Relaxed crystal structures

HfO2 (Pbca), relaxed in r2SCAN:
{"group": "Pbca", "cell": {"a": 9.86, "b": 5.749, "c": 5.525}, "sites": [["Hf", "8c", 0.1296, 0.0973, 0.8541], ["O", "8c", 0.0139, 0.1543, 0.1717], ["O", "8c", 0.231, 0.1199, 0.5249]]}

ThHf2O6 (C2/m), relaxed in r2SCAN:
{"group": "C2/m", "cell": {"a": 10.577, "b": 3.94, "c": 7.238, "beta": 119.81}, "sites": [["Th", "2a", 0, 0, 0], ["Hf", "4i", 0.8228, 0, 0.3871], ["O", "4i", 0.9794, 0, 0.3071], ["O", "4i", 0.645, 0, 0.0951], ["O", "4i", 0.2692, 0, 0.3959]]}
